Relaxed structures: Pd3Ag

In Pd3Ag, every Pd atom was replaced by Li, Zn or Rh. Each began in the structure of Pd3Ag, and the atoms and the lattice relaxed within its symmetry.

Pd3Ag (Cmmm), relaxed in LDA (VASP):
{"group": "Cmmm", "cell": {"a": 5.458, "b": 7.875, "c": 2.718}, "sites": [["Ag", "2b", 0, 0.5, 0], ["Pd", "2a", 0, 0, 0], ["Pd", "4f", 0.25, 0.25, 0.5]]}

Pd3Ag (Cmmm), relaxed in N12 (VASP):
{"group": "Cmmm", "cell": {"a": 5.538, "b": 8.001, "c": 2.762}, "sites": [["Ag", "2b", 0, 0.5, 0], ["Pd", "2a", 0, 0, 0], ["Pd", "4f", 0.25, 0.25, 0.5]]}

Li3Ag (Cmmm), relaxed in r2SCAN (our DFT code):
{"group": "Cmmm", "cell": {"a": 5.844, "b": 7.631, "c": 3.024}, "sites": [["Ag", "2b", 0, 0.5, 0], ["Li", "2a", 0, 0, 0], ["Li", "4f", 0.25, 0.25, 0.5]]}

Li3Ag (Cmmm), relaxed in PBEsol (our DFT code):
{"group": "Cmmm", "cell": {"a": 5.762, "b": 7.651, "c": 2.957}, "sites": [["Ag", "2b", 0, 0.5, 0], ["Li", "2a", 0, 0, 0], ["Li", "4f", 0.25, 0.25, 0.5]]}

Li3Ag (Cmmm), relaxed in LDA (VASP):
{"group": "Cmmm", "cell": {"a": 5.644, "b": 7.612, "c": 2.877}, "sites": [["Ag", "2b", 0, 0.5, 0], ["Li", "2a", 0, 0, 0], ["Li", "4f", 0.25, 0.25, 0.5]]}

Li3Ag (Cmmm), relaxed in N12 (VASP):
{"group": "Cmmm", "cell": {"a": 5.87, "b": 7.655, "c": 3.006}, "sites": [["Ag", "2b", 0, 0.5, 0], ["Li", "2a", 0, 0, 0], ["Li", "4f", 0.25, 0.25, 0.5]]}

Li3Ag (Cmmm), relaxed in r2SCAN+D3(BJ) (our DFT code):
{"group": "Cmmm", "cell": {"a": 5.763, "b": 7.44, "c": 2.997}, "sites": [["Ag", "2b", 0, 0.5, 0], ["Li", "2a", 0, 0, 0], ["Li", "4f", 0.25, 0.25, 0.5]]}

Zn3Ag (Cmmm), relaxed in r2SCAN (our DFT code):
{"group": "Cmmm", "cell": {"a": 5.541, "b": 7.567, "c": 2.838}, "sites": [["Ag", "2b", 0, 0.5, 0], ["Zn", "2a", 0, 0, 0], ["Zn", "4f", 0.25, 0.25, 0.5]]}

Zn3Ag (Cmmm), relaxed in PBEsol (our DFT code):
{"group": "Cmmm", "cell": {"a": 5.498, "b": 7.529, "c": 2.824}, "sites": [["Ag", "2b", 0, 0.5, 0], ["Zn", "2a", 0, 0, 0], ["Zn", "4f", 0.25, 0.25, 0.5]]}

Zn3Ag (Cmmm), relaxed in LDA (VASP):
{"group": "Cmmm", "cell": {"a": 5.431, "b": 7.441, "c": 2.788}, "sites": [["Ag", "2b", 0, 0.5, 0], ["Zn", "2a", 0, 0, 0], ["Zn", "4f", 0.25, 0.25, 0.5]]}

Zn3Ag (Cmmm), relaxed in N12 (VASP):
{"group": "Cmmm", "cell": {"a": 5.554, "b": 7.588, "c": 2.858}, "sites": [["Ag", "2b", 0, 0.5, 0], ["Zn", "2a", 0, 0, 0], ["Zn", "4f", 0.25, 0.25, 0.5]]}

Zn3Ag (Cmmm), relaxed in r2SCAN+D3(BJ) (our DFT code):
{"group": "Cmmm", "cell": {"a": 5.503, "b": 7.503, "c": 2.812}, "sites": [["Ag", "2b", 0, 0.5, 0], ["Zn", "2a", 0, 0, 0], ["Zn", "4f", 0.25, 0.25, 0.5]]}

Rh3Ag (Cmmm), relaxed in r2SCAN (our DFT code):
{"group": "Cmmm", "cell": {"a": 5.488, "b": 7.785, "c": 2.714}, "sites": [["Ag", "2b", 0, 0.5, 0], ["Rh", "2a", 0, 0, 0], ["Rh", "4f", 0.25, 0.25, 0.5]]}

Rh3Ag (Cmmm), relaxed in PBEsol (our DFT code):
{"group": "Cmmm", "cell": {"a": 5.444, "b": 7.732, "c": 2.7}, "sites": [["Ag", "2b", 0, 0.5, 0], ["Rh", "2a", 0, 0, 0], ["Rh", "4f", 0.25, 0.25, 0.5]]}

Rh3Ag (Cmmm), relaxed in LDA (VASP):
{"group": "Cmmm", "cell": {"a": 5.402, "b": 7.673, "c": 2.68}, "sites": [["Ag", "2b", 0, 0.5, 0], ["Rh", "2a", 0, 0, 0], ["Rh", "4f", 0.25, 0.25, 0.5]]}

Rh3Ag (Cmmm), relaxed in N12 (VASP):
{"group": "Cmmm", "cell": {"a": 5.469, "b": 7.788, "c": 2.708}, "sites": [["Ag", "2b", 0, 0.5, 0], ["Rh", "2a", 0, 0, 0], ["Rh", "4f", 0.25, 0.25, 0.5]]}

Rh3Ag (Cmmm), relaxed in r2SCAN+D3(BJ) (our DFT code):
{"group": "Cmmm", "cell": {"a": 5.46, "b": 7.744, "c": 2.702}, "sites": [["Ag", "2b", 0, 0.5, 0], ["Rh", "2a", 0, 0, 0], ["Rh", "4f", 0.25, 0.25, 0.5]]}

Rh3Ag (Cmmm), held on the lattice of Pd3Ag, relaxed in r2SCAN (our DFT code):
{"group": "Cmmm", "cell": {"a": 5.549, "b": 8.048, "c": 2.765}, "sites": [["Ag", "2b", 0, 0.5, 0], ["Rh", "2a", 0, 0, 0], ["Rh", "4f", 0.25, 0.25, 0.5]]}

Rh3Ag (Cmmm), held on the lattice of Pd3Ag, relaxed in PBEsol (our DFT code):
{"group": "Cmmm", "cell": {"a": 5.508, "b": 7.948, "c": 2.743}, "sites": [["Ag", "2b", 0, 0.5, 0], ["Rh", "2a", 0, 0, 0], ["Rh", "4f", 0.25, 0.25, 0.5]]}

Rh3Ag (Cmmm), held on the lattice of Pd3Ag, relaxed in LDA (VASP):
{"group": "Cmmm", "cell": {"a": 5.459, "b": 7.874, "c": 2.718}, "sites": [["Ag", "2b", 0, 0.5, 0], ["Rh", "2a", 0, 0, 0], ["Rh", "4f", 0.25, 0.25, 0.5]]}

Rh3Ag (Cmmm), held on the lattice of Pd3Ag, relaxed in N12 (VASP):
{"group": "Cmmm", "cell": {"a": 5.538, "b": 8.0, "c": 2.762}, "sites": [["Ag", "2b", 0, 0.5, 0], ["Rh", "2a", 0, 0, 0], ["Rh", "4f", 0.25, 0.25, 0.5]]}

Rh3Ag (Cmmm), held on the lattice of Pd3Ag, relaxed in r2SCAN+D3(BJ) (our DFT code):
{"group": "Cmmm", "cell": {"a": 5.513, "b": 7.991, "c": 2.748}, "sites": [["Ag", "2b", 0, 0.5, 0], ["Rh", "2a", 0, 0, 0], ["Rh", "4f", 0.25, 0.25, 0.5]]}
